Relaxed surfaces of CuNpS2 (P21/c)

Miller indices refer to the conventional cell with roughly a = 6.4 Å, b = 7.1 Å, c = 6.8 Å, beta = 97.4°. A slab's termination, or an adsorbate's site, needn't be the most stable one. Unless it was free, the lattice is the bulk crystal's, which may come from another functional.

A (102) slab (16 Cu, 16 Np and 32 S atoms, net moment 64 μB), relaxed in r2SCAN:
64
Lattice="7.1488 0 0 0 15.5111 0 0 0 25.561" pbc="T T F"
S 1.842 0.431 8.178
S 2.758 4.469 8.151
S 1.732 8.186 8.178
S 0.816 12.224 8.151
Np 0.502 2.814 8.361
Np 3.073 10.569 8.361
S 5.261 1.433 8.554
S 5.462 9.189 8.554
Cu 1.131 6.043 8.679
Cu 2.444 13.798 8.679
S 6.245 5.165 8.979
S 4.478 12.921 8.979
Cu 4.622 3.519 9.159
Np 4.014 6.877 9.17
Cu 6.102 11.275 9.159
Np 6.709 14.633 9.17
Cu 2.565 4.152 10.496
Cu 1.009 11.907 10.496
Np 3.237 0.953 10.637
Np 0.337 8.709 10.637
S 0.884 2.56 11.04
S 2.69 10.316 11.04
S 1.953 6.35 11.134
S 1.622 14.105 11.134
S 5.208 7.337 11.612
S 5.515 15.093 11.612
S 4.398 3.313 11.809
S 6.326 11.069 11.809
Np 6.726 4.963 11.884
Np 3.997 12.718 11.884
Cu 6.051 1.743 12.146
Cu 4.672 9.499 12.146
Cu 1.097 2.208 13.415
Cu 2.477 9.964 13.415
Np 3.152 6.744 13.677
Np 0.423 14.5 13.677
S 2.751 0.638 13.752
S 0.823 8.394 13.752
S 1.634 4.37 13.949
S 1.94 12.125 13.949
S 5.527 5.357 14.427
S 5.196 13.112 14.427
S 6.265 1.391 14.521
S 4.459 9.146 14.521
Np 3.911 2.998 14.924
Np 6.812 10.753 14.924
Cu 6.139 7.555 15.065
Cu 4.584 15.31 15.065
Cu 2.527 0.432 16.402
Np 0.44 4.829 16.391
Cu 1.047 8.187 16.402
Np 3.134 12.585 16.391
S 2.671 6.542 16.582
S 0.903 14.297 16.582
Cu 4.705 5.664 16.882
Cu 6.018 13.42 16.882
S 1.888 2.518 17.007
S 1.687 10.273 17.007
Np 6.647 1.137 17.2
Np 4.076 8.893 17.2
S 5.307 3.52 17.383
S 6.333 7.238 17.41
S 5.416 11.276 17.383
S 4.391 14.993 17.41

A (11-1) slab (12 Cu, 12 Np and 24 S atoms, net moment 48 μB), relaxed in r2SCAN:
48
Lattice="8.7081 0 0 -4.0756 8.7443 0 0 0 27.0173" pbc="T T F"
S 4.541 0.033 7.668
S 4.068 7.655 8.023
S 2.32 2.888 8.585
S -1.708 5.792 8.612
Cu 0.271 6.8 8.633
Np -2.179 8.692 8.67
Cu 4.326 1.936 8.795
Np 4.27 5.144 9.152
Np -0.124 3.811 9.758
Np 2.302 8.741 9.864
S 1.761 5.948 10.031
S 5.806 2.842 10.168
S 0.126 1.151 10.687
Cu 2.576 2.025 10.784
Cu -1.752 6.323 10.888
S -0.75 8.521 11.123
S 4.741 6.027 11.753
Cu -2.939 8.262 11.97
Cu 4.737 3.634 12.096
S -0.603 4.807 12.243
S 2.483 3.128 12.757
Np 1.96 5.929 12.826
S 2.394 8.68 12.864
Np -0.42 2.139 13.328
Np 3.939 0.85 13.69
S 5.758 3.053 14.153
Np -2.517 5.804 14.191
S -3.04 8.605 14.261
S 0.046 6.927 14.774
Cu 3.414 8.1 14.921
Cu 2.382 3.471 15.048
S 3.41 5.707 15.264
S 0.193 3.213 15.894
Cu 1.195 5.411 16.129
Cu 0.943 0.964 16.234
S 3.393 1.838 16.331
S 6.421 0.147 16.849
S -2.318 5.785 16.986
Np 5.849 2.992 17.154
Np -0.432 7.922 17.259
Np 3.881 6.59 17.865
Cu 7.901 1.053 18.222
Np 1.622 3.041 18.348
S 1.199 0.101 18.432
Cu -0.828 4.933 18.384
S 1.151 5.941 18.405
S 4.083 4.078 18.994
S -1.022 2.957 19.349

A (011) slab (12 Cu, 12 Np and 24 S atoms, net moment 48 μB), relaxed in r2SCAN:
48
Lattice="6.4783 0 0 -0.9998 9.8449 0 0 0 29.0226" pbc="T T F"
S 5.557 6.695 7.859
S 2.158 8.458 8.002
S 1.752 3.491 8.181
Cu 4.347 8.542 8.246
Np 3.619 1.364 8.556
Cu -0.03 4.888 8.844
Np 3.215 5.786 8.967
S 6.229 0.552 9.11
S 4.731 3.697 10.095
Np 0.298 8.143 10.112
Np 0.814 2.67 10.793
S 1.134 5.551 10.93
Cu 5.077 0.056 11.05
S 2.81 0.591 10.967
S 4.155 7.428 11.266
Cu 5.398 5.518 11.623
Cu 4.505 3.326 12.475
S 5.758 1.385 12.873
S 2.293 3.2 13.138
S 0.703 8.152 13.144
Cu 4.96 8.73 13.092
Np 2.653 6.089 13.302
Np 3.189 0.606 13.868
S 5.243 5.087 14.001
S 3.714 8.338 15.022
Np 0.29 2.974 15.154
Np -0.174 7.336 15.721
S 1.186 0.38 15.885
Cu 3.997 4.694 15.931
S 1.776 5.273 15.879
S 4.199 2.195 16.15
Cu 5.452 0.254 16.548
Cu 3.559 7.906 17.399
S 4.803 5.996 17.756
Cu 4.88 3.524 17.973
S 0.669 2.988 18.055
S 1.345 7.873 18.093
Np 2.665 0.909 18.23
Np 2.182 5.282 18.91
S 4.226 9.728 18.927
S 3.728 3.028 19.913
Np -0.735 7.639 20.056
Cu 2.509 8.537 20.179
Np -0.14 2.215 20.466
S 1.727 0.089 20.842
Cu 4.61 4.882 20.777
S 0.322 4.967 21.02
S 3.401 6.73 21.163

A (001) slab (8 Cu, 8 Np and 16 S atoms, net moment 32 μB), relaxed in r2SCAN:
32
Lattice="6.4783 0 0 0 7.1488 0 0 0 28.8204" pbc="T T F"
S 2.182 5.083 7.729
Cu 0.368 4.532 8.922
Np 1.33 0.184 9.003
S 5.287 6.303 9.189
S 6.143 2.534 9.467
Np 3.749 4.089 9.758
Cu 4.944 1.029 10.685
S 2.769 1.639 10.892
S 1.7 5.548 11.119
Cu 5.912 5.983 11.417
Np 0.773 3.133 12.268
S 4.684 4.388 12.539
S 5.755 0.823 12.948
Np 3.189 6.782 13.134
Cu 4.51 2.457 14.043
S 2.282 1.983 14.38
S 1.197 5.166 14.441
Cu 5.447 4.691 14.777
Np 0.289 0.367 15.687
S 4.203 6.326 15.873
S 5.273 2.761 16.281
Np 2.706 4.016 16.553
Cu 4.045 1.165 17.404
S 1.779 1.601 17.702
S 0.71 5.51 17.929
Cu 5.013 6.12 18.136
Np 6.208 3.06 19.062
S 3.814 4.615 19.353
S 4.67 0.845 19.632
Np 2.149 6.965 19.818
Cu 3.111 2.616 19.898
S 1.297 2.066 21.091
